Relaxed structures from a DFT study of an interstitial O at the 180° domain wall on (010) in polar orthorhombic (Pca21) Hf0.5Zr0.5O2

They can include metastable forms and reference structures, such as a clean host or a free molecule. Learned potentials proposed many of the starting structures, and made any amorphous part.

The defect with the wall at one place (Hf36O145Zr36, charge -2), relaxed in r2SCAN+rVV10:
217
Lattice="5.0629 5.2509 0 -5.0629 5.2509 0 -0.0001 0.0004 45.5355" pbc="T T T"
O 1.259 3.766 0.008
O -1.249 4.118 0.038
O 3.813 4.118 0.038
O -3.848 6.316 0.021
O 1.215 6.316 0.021
O 1.26 9.017 0.008
Hf 0.024 2.558 1.202
Zr -2.468 5.352 1.223
Zr 2.594 5.352 1.223
Hf 0.024 7.809 1.202
O 1.752 1.957 2.246
O 1.752 7.208 2.246
O -0.774 0.812 2.282
O -0.774 6.063 2.283
O -0.832 3.465 2.807
O -0.832 8.715 2.807
O -3.367 4.552 2.852
O 1.696 4.552 2.852
Zr -2.555 2.798 3.885
Zr 2.508 2.798 3.885
Hf -0.026 5.14 3.902
Hf -0.026 10.391 3.902
O -1.262 1.469 4.907
O -3.809 6.473 4.905
O 1.254 6.473 4.905
O -1.262 6.72 4.907
O 1.252 3.856 5.254
O -1.263 4.085 5.254
O 3.8 4.085 5.254
O 1.252 9.107 5.254
Hf -0.009 2.501 6.265
Zr -2.539 5.436 6.272
Zr 2.524 5.436 6.272
Hf -0.009 7.753 6.265
O -0.724 0.762 7.278
O 1.796 1.975 7.252
O -0.725 6.013 7.279
O 1.796 7.226 7.252
O -0.732 3.392 7.929
O -0.731 8.643 7.929
O -3.274 4.597 7.956
O 1.789 4.597 7.956
Zr -2.542 2.809 8.96
Zr 2.521 2.809 8.96
Hf -0.013 5.127 8.966
Hf -0.013 10.378 8.966
O -1.255 1.46 9.952
O -3.803 6.479 9.953
O 1.26 6.479 9.953
O -1.255 6.711 9.953
O 1.243 3.85 10.303
O -1.273 4.09 10.301
O 3.79 4.09 10.301
O 1.243 9.101 10.304
Hf -0.025 2.512 11.329
Zr -2.555 5.422 11.348
Zr 2.509 5.423 11.347
Hf -0.025 7.763 11.329
O 1.711 1.933 12.352
O -0.816 6.076 12.392
O 4.248 6.074 12.391
O 1.711 7.185 12.352
O -0.786 3.435 12.929
O -0.785 8.686 12.931
O -3.323 4.578 12.967
O 1.741 4.577 12.964
Zr -2.484 2.73 14.013
Zr 2.582 2.729 14.011
Hf 0.013 5.179 14.029
Hf 0.011 10.431 14.031
O -1.22 1.504 15.149
O 1.187 3.683 15.195
O -1.329 4.202 15.229
O 3.733 4.202 15.233
O -3.776 6.378 15.187
O 1.288 6.378 15.183
O -1.221 6.755 15.151
O 1.183 8.934 15.2
Hf -0.081 2.671 16.468
Zr -2.668 5.161 16.507
Zr 2.389 5.162 16.508
Hf -0.086 7.922 16.47
O -1.774 3.316 17.463
O 0.749 4.389 17.508
O -1.772 8.573 17.471
O 0.763 9.63 17.525
O 0.933 1.701 17.934
O 0.932 6.949 17.933
O -1.598 6.002 17.987
O 3.463 6.005 17.992
Zr -2.499 7.698 19.141
Zr 2.557 7.698 19.132
Hf 0.031 0.099 19.153
Hf 0.031 5.345 19.159
O 1.24 3.75 20.088
O -1.284 4.03 20.096
O 3.79 4.047 20.101
O 1.231 8.998 20.122
O -1.225 1.39 20.442
O -3.772 6.397 20.444
O 1.297 6.406 20.436
O -1.214 6.643 20.428
Hf 0.007 2.738 21.521
Zr -2.53 5.03 21.536
Zr 2.558 5.075 21.538
Hf 0.012 7.989 21.529
O -1.804 3.239 22.447
O 0.71 4.51 22.408
O -1.826 8.502 22.402
O 0.727 9.728 22.526
O 0.743 1.831 23.145
O -1.726 5.91 23.108
O 0.808 7.12 23.142
O 3.307 5.89 23.205
Hf 0.12 5.379 24.165
Zr -2.498 7.678 24.163
Hf 0.057 0.09 24.296
Zr 2.623 7.707 24.287
O 1.327 3.885 25.009
O -1.153 3.972 25.062
O -1.223 9.134 25.068
O 1.333 9.1 25.323
O -1.148 6.604 25.391
O -3.711 6.428 25.543
O 1.384 6.448 25.534
O -1.152 1.355 25.588
Hf 0.109 2.842 26.568
Zr 2.589 4.953 26.588
Zr -2.281 5.218 26.592
Hf 0.02 7.871 26.555
O 2.199 3.022 27.257
O 0.46 4.743 27.32
O -1.845 3.392 27.391
O -0.489 9.626 27.413
O -1.172 6.549 27.898
O 0.977 7.427 28.248
O -3.284 5.547 28.313
O -0.02 2.035 28.45
O 2.795 5.747 28.476
Zr -2.67 7.465 29.115
Zr -2.286 2.496 29.162
Hf 4.984 5.326 29.154
Hf 0.258 5.583 29.153
O 1.352 3.852 30.121
O -1.117 4.073 30.14
O -1.192 9.149 30.185
O 1.366 9.075 30.24
O -1.19 6.566 30.487
O -1.176 1.294 30.678
O -3.748 6.524 30.682
O 1.347 6.523 30.675
Hf 0.079 2.798 31.485
Zr 2.614 5.027 31.48
Zr -2.458 5.058 31.47
Hf 0.065 8.014 31.49
O -1.767 3.277 32.507
O 0.759 4.503 32.549
O -1.78 8.511 32.537
O -4.325 4.495 32.57
O 0.685 1.912 33.276
O -1.805 5.883 33.266
O 3.225 5.869 33.3
O 0.692 7.154 33.282
Hf 0.015 0.143 34.192
Hf 0.029 5.393 34.194
Zr -2.513 7.674 34.188
Zr 2.555 7.679 34.169
O 1.3 3.82 35.234
O -1.217 3.997 35.224
O 3.847 3.994 35.234
O 1.303 9.065 35.238
O -1.262 1.386 35.629
O -3.804 6.43 35.625
O 1.259 6.433 35.629
O -1.258 6.627 35.622
Hf 0.027 2.757 36.541
Zr -2.505 5.057 36.545
Zr 2.559 5.062 36.546
Hf 0.029 8.006 36.541
O -1.778 3.285 37.591
O 0.739 4.481 37.618
O -1.781 8.534 37.59
O 0.74 9.729 37.62
O 0.695 1.875 38.279
O -1.825 5.891 38.306
O 3.238 5.891 38.307
O 0.696 7.127 38.282
Hf -0.01 0.126 39.246
Hf -0.01 5.378 39.245
Zr -2.543 7.688 39.235
Zr 2.52 7.688 39.237
O 1.263 3.791 40.303
O -1.252 4.021 40.301
O 3.811 4.021 40.3
O 1.263 9.041 40.304
O -1.29 1.412 40.647
O -3.837 6.397 40.644
O 1.226 6.397 40.644
O -1.29 6.663 40.647
Hf 0.008 2.736 41.609
Zr -2.525 5.079 41.628
Zr 2.538 5.078 41.627
Hf 0.008 7.986 41.609
O -1.671 3.353 42.723
O -1.672 8.604 42.723
O -4.204 4.375 42.776
O 0.859 4.376 42.776
O 0.738 1.797 43.252
O -1.79 5.931 43.294
O 3.273 5.931 43.294
O 0.737 7.048 43.252
Zr 2.408 2.533 44.275
Hf -0.077 5.314 44.306
Hf 4.986 5.315 44.306
Zr 2.407 7.784 44.275
O -1.3 1.57 45.521
O -1.3 6.821 45.521

The defect with the wall at one place (Hf36O145Zr36, charge -2), relaxed in r2SCAN+rVV10:
217
Lattice="5.0629 5.2509 0 -5.0629 5.2509 0 -0.0001 0.0004 45.5355" pbc="T T T"
O -3.735 6.29 0.021
O 1.328 6.289 0.021
Hf 0.085 2.564 1.26
Zr -2.393 5.33 1.298
Zr 2.672 5.329 1.298
Hf 0.088 7.817 1.262
O -0.75 0.848 2.304
O 1.777 1.918 2.257
O -0.751 6.101 2.309
O 1.778 7.167 2.256
O -0.925 3.534 2.725
O -0.927 8.789 2.722
O -3.457 4.483 2.776
O 1.607 4.481 2.782
Zr -2.55 2.782 3.929
Zr 2.511 2.793 3.924
Hf -0.02 5.137 3.945
Hf -0.021 10.391 3.948
O -1.224 1.484 4.892
O 1.29 6.438 4.886
O -3.772 6.455 4.891
O -1.223 6.741 4.894
O 1.233 3.841 5.235
O -1.28 4.082 5.23
O 3.778 4.083 5.225
O 1.227 9.091 5.211
Hf 0.001 2.492 6.321
Zr -2.517 5.446 6.312
Zr 2.524 5.414 6.335
Hf 0 7.746 6.311
O -0.709 0.741 7.245
O 1.809 1.985 7.247
O 1.823 7.233 7.197
O -0.694 5.992 7.268
O -0.75 3.401 7.942
O -3.316 4.578 7.884
O -0.788 8.634 7.917
O 1.756 4.596 7.978
Zr -2.566 2.787 8.962
Zr 2.489 2.776 9.043
Hf -0.05 10.35 8.992
Hf -0.069 5.13 9.059
O 1.181 1.244 9.934
O -1.317 1.373 9.882
O 1.214 6.534 9.874
O -1.345 6.623 9.932
O 1.24 9.125 10.159
O 1.199 3.866 10.345
O 3.762 4.041 10.344
O -1.298 3.977 10.398
Hf -0.064 2.393 11.315
Zr 2.408 5.442 11.327
Zr -2.515 5.385 11.465
Hf 0.079 7.906 11.451
O -0.323 5.998 12.126
O 2.014 7.305 12.183
O 1.774 1.89 12.254
O 4.218 5.974 12.278
O -4.029 4.246 12.559
O 1.829 4.658 13.108
O -1.033 8.475 13.067
O -0.419 3.187 13.156
O -2.095 4.971 13.441
Zr -2.551 2.995 13.92
Zr 2.263 2.798 14.014
Hf 4.791 5.033 13.965
Hf -0.121 5.127 13.964
O 1.033 1.222 14.959
O 1.063 6.566 14.965
O 3.591 6.676 14.966
O -1.449 6.751 15.085
O 1.115 9.176 15.286
O 1.099 3.921 15.443
O 3.638 4.056 15.435
O -1.375 3.972 15.564
Hf -0.17 2.457 16.321
Zr -2.665 5.449 16.259
Zr 2.338 5.484 16.284
Hf -0.137 7.772 16.303
O 1.685 1.97 17.33
O 1.693 7.257 17.331
O -0.81 6.016 17.379
O 4.198 6.006 17.371
O -0.754 3.337 18.119
O -3.342 4.621 18.053
O 1.74 4.635 18.096
O -0.788 8.617 18.075
Zr -2.627 2.835 18.994
Zr 2.421 2.831 18.978
Hf -0.099 5.12 19.005
Hf -0.105 10.373 18.999
O 1.138 1.262 20.034
O -1.379 1.441 20.047
O 1.141 6.518 20.036
O -1.381 6.7 20.045
O 1.185 3.879 20.44
O -1.341 4.082 20.441
O 3.729 4.081 20.43
O 1.181 9.135 20.421
Hf -0.104 2.505 21.349
Hf -0.104 7.758 21.347
Zr 2.43 5.45 21.353
Zr -2.635 5.457 21.355
O 1.705 1.978 22.398
O -0.812 6.033 22.425
O 4.251 6.031 22.426
O 1.708 7.23 22.395
O -0.764 3.385 23.088
O -3.309 4.618 23.11
O 1.757 4.621 23.116
O -0.767 8.637 23.085
Zr -2.587 2.822 24.041
Zr 2.475 2.823 24.043
Hf -0.058 5.135 24.052
Hf -0.059 10.385 24.052
O 1.187 1.238 25.105
O -1.328 1.469 25.108
O 1.187 6.49 25.105
O -1.328 6.72 25.108
O -1.292 4.112 25.449
O 3.771 4.112 25.45
O 1.225 3.849 25.453
O 1.225 9.099 25.451
Hf -0.071 2.523 26.413
Zr -2.601 5.432 26.432
Zr 2.461 5.432 26.432
Hf -0.07 7.774 26.413
O 1.611 1.906 27.526
O 1.612 7.157 27.526
O -0.918 6.134 27.58
O 4.144 6.134 27.58
O -0.793 3.462 28.055
O -3.328 4.578 28.098
O 1.735 4.578 28.099
O -0.793 8.713 28.055
Zr -2.461 2.722 29.077
Zr 2.602 2.722 29.077
Hf 0.022 5.195 29.109
Hf 0.022 10.445 29.109
O -1.307 1.488 30.343
O 1.249 3.685 30.321
O -1.307 6.739 30.342
O 1.249 8.936 30.321
O -1.266 4.189 30.359
O 3.797 4.189 30.359
O -3.862 6.388 30.375
O 1.201 6.388 30.375
Hf -0.071 2.693 31.539
Hf -0.071 7.944 31.539
Zr -2.643 5.152 31.561
Zr 2.419 5.152 31.561
O -1.797 3.294 32.581
O 0.729 4.438 32.618
O -1.797 8.545 32.581
O 0.729 9.689 32.618
O 0.794 1.785 33.14
O 0.793 7.036 33.14
O -1.735 5.949 33.186
O 3.328 5.949 33.186
Hf -0.012 0.111 34.239
Hf -0.012 5.362 34.239
Zr -2.545 7.702 34.221
Zr 2.518 7.702 34.221
O 1.227 3.781 35.24
O -1.289 4.026 35.239
O 3.774 4.026 35.239
O 1.227 9.032 35.24
O -1.286 1.394 35.588
O -3.834 6.415 35.587
O 1.229 6.415 35.587
O -1.286 6.644 35.588
Hf -0.022 2.747 36.599
Zr -2.556 5.064 36.606
Zr 2.507 5.064 36.606
Hf -0.022 7.998 36.599
O -1.827 3.273 37.584
O 0.695 4.486 37.61
O -1.827 8.524 37.584
O 0.695 9.737 37.61
O 0.706 1.857 38.261
O -1.815 5.901 38.288
O 3.248 5.901 38.288
O 0.706 7.107 38.261
Hf -0.01 0.121 39.299
Hf -0.01 5.372 39.299
Zr -2.542 7.689 39.293
Zr 2.52 7.689 39.293
O 1.235 3.787 40.282
O -1.28 4.019 40.283
O 3.783 4.018 40.282
O 1.235 9.038 40.282
O -1.262 1.397 40.633
O -3.809 6.408 40.631
O 1.254 6.408 40.631
O -1.262 6.648 40.634
Hf 0.009 2.733 41.66
Zr -2.525 5.076 41.678
Zr 2.538 5.075 41.678
Hf 0.009 7.984 41.66
O -1.726 3.312 42.679
O -4.262 4.422 42.718
O 0.8 4.422 42.719
O -1.727 8.563 42.679
O 0.776 1.812 43.259
O -1.75 5.919 43.294
O 3.314 5.919 43.293
O 0.776 7.062 43.258
Zr -2.585 7.765 44.343
Zr 2.477 7.764 44.342
Hf -0.019 0.066 44.358
Hf -0.02 5.316 44.359
O -1.189 1.558 45.525
O 1.215 3.738 45.479
O -1.293 4.113 45.508
O 3.769 4.114 45.505
O -1.187 6.811 45.527
O 1.215 8.989 45.477

The defect with the wall at one place (Hf36O145Zr36, charge -2), relaxed in r2SCAN+rVV10:
217
Lattice="5.0629 5.2509 0 -5.0629 5.2509 0 -0.0001 0.0004 45.5355" pbc="T T T"
O -1.27 4.092 -0.004
O 3.792 4.092 -0.004
O -3.796 6.295 0.013
O 1.266 6.294 0.013
Hf 0.058 2.538 1.221
Zr -2.435 5.326 1.246
Zr 2.628 5.326 1.246
Hf 0.058 7.789 1.221
O 1.775 1.926 2.239
O 1.776 7.177 2.239
O -0.751 0.795 2.277
O -0.751 6.046 2.277
O -0.849 3.464 2.771
O -3.382 4.506 2.821
O 1.681 4.506 2.82
O -0.849 8.715 2.771
Zr -2.539 2.771 3.899
Zr 2.524 2.771 3.899
Hf -0.01 5.116 3.914
Hf -0.01 10.367 3.914
O -1.23 1.45 4.891
O -3.776 6.439 4.888
O 1.287 6.439 4.887
O -1.23 6.701 4.891
O 1.258 3.828 5.234
O -1.256 4.058 5.232
O 3.806 4.059 5.231
O 1.258 9.079 5.234
Hf 0.014 2.472 6.277
Zr -2.516 5.409 6.287
Zr 2.546 5.41 6.286
Hf 0.014 7.723 6.276
O 1.821 1.948 7.234
O 1.822 7.201 7.233
O -0.7 0.73 7.262
O -0.697 5.978 7.258
O -0.725 3.369 7.909
O -3.266 4.559 7.937
O 1.793 4.559 7.933
O -0.724 8.621 7.906
Zr -2.527 2.776 8.973
Zr 2.534 2.778 8.972
Hf 0.001 5.098 8.976
Hf 0.004 10.351 8.976
O -1.223 1.434 9.935
O -3.772 6.445 9.935
O 1.295 6.443 9.928
O -1.228 6.681 9.922
O 1.248 3.821 10.286
O -1.269 4.052 10.28
O 3.792 4.059 10.271
O 1.249 9.073 10.289
Hf -0.005 2.481 11.343
Hf -0.004 7.722 11.337
Zr -2.528 5.39 11.36
Zr 2.532 5.391 11.359
O 1.746 1.901 12.329
O -0.756 6.005 12.327
O 1.751 7.16 12.328
O 4.286 6.033 12.364
O -0.787 3.405 12.921
O 1.732 4.53 12.945
O -0.783 8.677 12.883
O -3.308 4.527 12.966
Zr -2.493 2.718 14.033
Zr 2.567 2.742 14.018
Hf 0.011 5.132 14.039
Hf 0.03 10.395 14.028
O -1.105 6.798 14.961
O -1.14 1.534 15.091
O -3.692 6.314 15.136
O 1.368 6.313 15.121
O 1.162 3.647 15.237
O 3.712 4.209 15.183
O -1.347 4.175 15.253
O 1.175 8.9 15.265
Hf -0.085 2.589 16.535
Zr -2.677 5.15 16.545
Zr 2.458 5.201 16.54
Hf -0.088 7.768 16.493
O -1.197 6.126 17.512
O -1.566 8.719 17.491
O -1.513 3.497 17.663
O 1.033 4.219 17.672
O 3.823 6.161 17.735
O 1.223 1.538 17.795
O -4.045 4.194 17.765
O 1.249 6.818 17.77
Zr 2.445 2.702 19.027
Hf -0.037 5.37 19.081
Zr 2.432 7.889 19.133
Hf 0.058 0.134 19.172
O -1.162 6.956 19.946
O 1.15 3.828 20.137
O 3.678 4.267 20.067
O -1.366 4.283 20.218
O 1.171 9.019 20.263
O -1.286 1.577 20.355
O 1.216 6.417 20.386
O -3.798 6.486 20.477
Hf -0.087 2.88 21.487
Zr 2.49 5.187 21.517
Hf -0.221 7.894 21.56
Zr -2.779 5.073 21.757
O 3.006 3.297 22.355
O 0.321 9.733 22.419
O -1.851 3.366 22.498
O 0.752 4.535 22.492
O -1.211 6.26 22.546
O 0.923 7.196 23.135
O 0.466 2.028 23.229
O 3.246 5.941 23.22
O -2.993 5.521 23.802
Hf 0.05 5.478 24.095
Zr -2.646 7.605 24.067
Hf 0.032 0.163 24.201
Zr 2.606 7.704 24.212
O 1.299 3.853 25.129
O -1.191 4.029 25.137
O 3.832 3.989 25.133
O 1.258 8.989 25.263
O -1.267 6.638 25.419
O 1.247 6.442 25.55
O -1.261 1.368 25.602
O 1.203 1.335 25.765
Zr -2.564 5.089 26.386
Hf 0.006 2.835 26.514
Zr 2.556 5.048 26.453
Hf -0.042 7.993 26.493
O -1.854 3.316 27.492
O 0.714 4.53 27.535
O -1.861 8.523 27.49
O 0.646 9.774 27.53
O -1.853 5.917 28.181
O 0.655 7.158 28.231
O 0.593 1.951 28.309
O 3.18 5.891 28.255
Zr 2.511 7.692 29.149
Hf -0.04 0.151 29.173
Hf -0.038 5.406 29.171
Zr -2.579 7.682 29.164
O 1.244 3.835 30.205
O -1.274 4.007 30.189
O 3.785 3.997 30.19
O 1.245 9.073 30.198
O -1.313 1.385 30.605
O -3.847 6.439 30.606
O 1.203 6.444 30.59
O -1.312 6.631 30.573
Hf -0.022 2.763 31.516
Zr -2.558 5.058 31.523
Zr 2.504 5.067 31.518
Hf -0.025 8.014 31.512
O -1.845 3.276 32.543
O -1.848 8.526 32.538
O 0.671 4.496 32.571
O 0.671 9.744 32.569
O 0.651 7.137 33.25
O 0.648 1.887 33.253
O -1.867 5.889 33.276
O 3.191 5.883 33.284
Hf -0.035 0.137 34.222
Hf -0.034 5.389 34.222
Zr -2.566 7.683 34.21
Zr 2.498 7.681 34.212
O 1.235 3.813 35.234
O -1.281 4 35.232
O 3.782 3.999 35.232
O 1.235 9.064 35.234
O -1.303 1.38 35.623
O -3.85 6.432 35.618
O 1.213 6.433 35.62
O -1.304 6.632 35.62
Hf -0.023 2.755 36.569
Zr -2.557 5.059 36.574
Zr 2.506 5.059 36.574
Hf -0.024 8.005 36.569
O -1.836 3.275 37.583
O 0.685 4.486 37.61
O -1.836 8.526 37.583
O 0.685 9.737 37.609
O 0.668 1.871 38.277
O -1.852 5.888 38.303
O 3.21 5.888 38.304
O 0.668 7.122 38.278
Hf -0.031 0.124 39.272
Hf -0.031 5.375 39.272
Zr -2.563 7.683 39.263
Zr 2.5 7.683 39.263
O 1.232 3.79 40.288
O -1.282 4.011 40.287
O 3.781 4.011 40.287
O 1.232 9.041 40.288
O -1.293 1.397 40.641
O -3.84 6.402 40.638
O 1.223 6.402 40.639
O -1.293 6.648 40.641
Hf -0.005 2.73 41.63
Zr -2.54 5.071 41.645
Zr 2.523 5.071 41.645
Hf -0.005 7.981 41.63
O -1.722 3.321 42.69
O 0.808 4.4 42.736
O -1.722 8.572 42.69
O 0.808 9.651 42.736
O 0.74 1.808 43.258
O -1.785 5.91 43.294
O 3.277 5.911 43.294
O 0.74 7.059 43.258
Hf -0.057 5.308 44.327
Hf 5.006 5.308 44.327
Zr -2.623 7.764 44.306
Zr 2.439 7.764 44.306
O -1.25 1.546 45.518
O 1.24 3.749 45.513
O -1.25 6.796 45.518
O 1.24 9 45.513

The defect with the wall at one place (Hf36O145Zr36, charge -2), relaxed in r2SCAN+rVV10:
217
Lattice="5.0629 5.2509 0 -5.0629 5.2509 0 -0.0001 0.0004 45.5355" pbc="T T T"
O -1.252 4.113 0.024
O 3.811 4.113 0.024
O -3.804 6.315 0.022
O 1.259 6.315 0.022
Hf 0.052 2.573 1.209
Zr -2.424 5.364 1.24
Zr 2.639 5.364 1.24
Hf 0.052 7.824 1.209
O 1.786 1.984 2.232
O 1.787 7.235 2.232
O -0.744 0.841 2.277
O -0.745 6.092 2.277
O -0.825 3.506 2.782
O -3.362 4.568 2.831
O 1.701 4.568 2.831
O -0.825 8.757 2.782
Zr -2.532 2.826 3.889
Zr 2.531 2.826 3.889
Hf -0.001 5.168 3.913
Hf -0.001 10.419 3.913
O -1.224 1.504 4.889
O -3.772 6.502 4.887
O 1.29 6.502 4.887
O -1.225 6.754 4.889
O 1.271 3.89 5.238
O -1.245 4.114 5.238
O 3.817 4.114 5.238
O 1.271 9.142 5.238
Hf 0.022 2.533 6.27
Zr -2.506 5.475 6.275
Zr 2.557 5.476 6.276
Hf 0.023 7.784 6.27
O 1.842 2.022 7.227
O 1.843 7.273 7.226
O -0.68 0.789 7.253
O -0.68 6.04 7.252
O -0.702 3.432 7.916
O -3.246 4.636 7.942
O 1.817 4.636 7.942
O -0.701 8.683 7.916
Zr -2.521 2.858 8.965
Zr 2.542 2.858 8.964
Hf 0.011 5.166 8.971
Hf 0.011 10.417 8.972
O -1.221 1.495 9.914
O -3.769 6.538 9.912
O 1.294 6.538 9.909
O -1.222 6.745 9.912
O 1.263 3.92 10.294
O -1.254 4.113 10.292
O 3.808 4.115 10.291
O 1.264 9.172 10.295
Hf 0.016 2.544 11.323
Zr -2.51 5.495 11.332
Zr 2.549 5.495 11.33
Hf 0.017 7.794 11.325
O -0.686 0.807 12.295
O 1.839 2.036 12.263
O -0.677 6.05 12.285
O 1.844 7.292 12.261
O -0.703 3.449 12.955
O -3.247 4.65 12.983
O 1.812 4.652 12.978
O -0.701 8.701 12.951
Zr -2.517 2.868 14.021
Zr 2.537 2.871 14.021
Hf 0.014 5.187 14.031
Hf 0.016 10.442 14.025
O -1.218 6.775 14.944
O -1.206 1.532 14.98
O -3.761 6.538 14.975
O 1.309 6.544 14.966
O 1.249 3.915 15.326
O -1.27 4.146 15.318
O 3.795 4.154 15.304
O 1.256 9.173 15.334
Hf -0.009 2.581 16.404
Zr -2.526 5.48 16.411
Zr 2.56 5.502 16.416
Hf 0.001 7.82 16.372
O -0.75 6.111 17.332
O -0.764 0.894 17.442
O 1.74 2.005 17.374
O 1.748 7.285 17.371
O -0.781 8.814 17.904
O -0.81 3.514 17.962
O -3.296 4.681 18.045
O 1.722 4.668 17.963
Zr 2.614 2.862 19.007
Zr -2.505 2.803 19.099
Hf -0.025 5.247 19.081
Hf -5.007 5.25 19.155
O -1.152 6.872 19.902
O -1.215 1.554 20.171
O 1.172 3.747 20.165
O 1.289 6.4 20.231
O -1.342 4.261 20.316
O 3.728 4.258 20.265
O 1.162 8.954 20.265
O -3.78 6.401 20.44
Hf -0.051 2.73 21.442
Hf -0.221 7.834 21.532
Zr 2.382 5.196 21.568
Zr -2.764 5.024 21.773
O 3.048 3.281 22.408
O -1.798 3.281 22.498
O 0.727 4.412 22.501
O 0.458 9.55 22.515
O -1.204 6.236 22.561
O 1.056 6.97 22.981
O 0.596 1.882 23.16
O 3.391 5.89 23.158
O -2.901 5.416 23.884
Hf 0.032 5.377 24.09
Zr -2.6 7.538 24.06
Hf -4.971 5.328 24.212
Zr 2.625 7.614 24.171
O 1.321 3.769 25.125
O -1.159 3.932 25.14
O -1.202 9.179 25.145
O 1.281 8.877 25.261
O -1.234 6.569 25.433
O 1.258 6.349 25.497
O -1.25 1.302 25.58
O -3.851 6.506 25.775
Zr -2.543 5.008 26.357
Zr 2.573 4.984 26.437
Hf 0.026 2.76 26.508
Hf -0.024 7.917 26.494
O -1.826 3.255 27.495
O 0.737 4.461 27.529
O -1.835 8.465 27.493
O 0.677 9.704 27.527
O 3.207 5.83 28.244
O -1.828 5.857 28.168
O 0.69 7.086 28.221
O 0.613 1.889 28.315
Zr 2.536 7.63 29.141
Hf -0.018 0.086 29.159
Hf -0.021 5.341 29.156
Zr -2.56 7.617 29.153
O 1.267 3.776 30.203
O -1.252 3.949 30.188
O 1.269 9.013 30.197
O -1.255 9.191 30.189
O -3.83 6.378 30.607
O 1.219 6.384 30.586
O -1.293 6.574 30.568
O 3.768 6.579 30.603
Hf -0.002 2.708 31.504
Zr -2.538 5.004 31.515
Zr 2.523 5.014 31.508
Hf -0.006 7.958 31.5
O -1.821 3.227 32.542
O -1.825 8.477 32.537
O 0.692 4.443 32.571
O 0.693 9.69 32.569
O 0.67 7.09 33.247
O 0.666 1.84 33.252
O -1.851 5.841 33.274
O 3.206 5.836 33.282
Hf -0.019 0.093 34.21
Hf -0.017 5.345 34.211
Zr -2.551 7.64 34.201
Zr 2.512 7.637 34.203
O 1.255 3.774 35.235
O -1.263 3.961 35.231
O 3.8 3.96 35.232
O 1.254 9.024 35.234
O -1.29 1.343 35.622
O -3.838 6.392 35.618
O 1.224 6.393 35.619
O -1.291 6.595 35.619
Hf -0.009 2.72 36.56
Zr -2.541 5.025 36.566
Zr 2.522 5.025 36.567
Hf -0.009 7.97 36.559
O -1.818 3.246 37.585
O 0.701 4.453 37.61
O -1.818 8.497 37.585
O 0.701 9.704 37.61
O 0.681 1.844 38.276
O -1.841 5.861 38.302
O 3.221 5.86 38.303
O 0.68 7.096 38.277
Hf -0.02 0.099 39.262
Hf -0.02 5.35 39.262
Zr -2.554 7.658 39.256
Zr 2.509 7.658 39.256
O 1.247 3.77 40.289
O -1.269 3.992 40.289
O 3.794 3.992 40.289
O 1.247 9.021 40.289
O -1.286 1.38 40.641
O -3.834 6.381 40.639
O 1.229 6.381 40.639
O -1.286 6.631 40.641
Hf 0.004 2.716 41.618
Zr -2.529 5.057 41.642
Zr 2.534 5.057 41.642
Hf 0.004 7.966 41.618
O -1.702 3.313 42.695
O 0.824 4.38 42.744
O -1.702 8.564 42.695
O 0.824 9.631 42.743
O 0.749 1.792 43.252
O -1.782 5.898 43.296
O 3.281 5.898 43.297
O 0.749 7.043 43.252
Hf -0.047 0.06 44.322
Hf -0.047 5.311 44.322
Zr -2.632 7.769 44.292
Zr 2.431 7.769 44.292
O -1.251 1.567 45.507
O 1.253 3.769 45.502
O -1.251 6.818 45.507
O 1.253 9.02 45.502
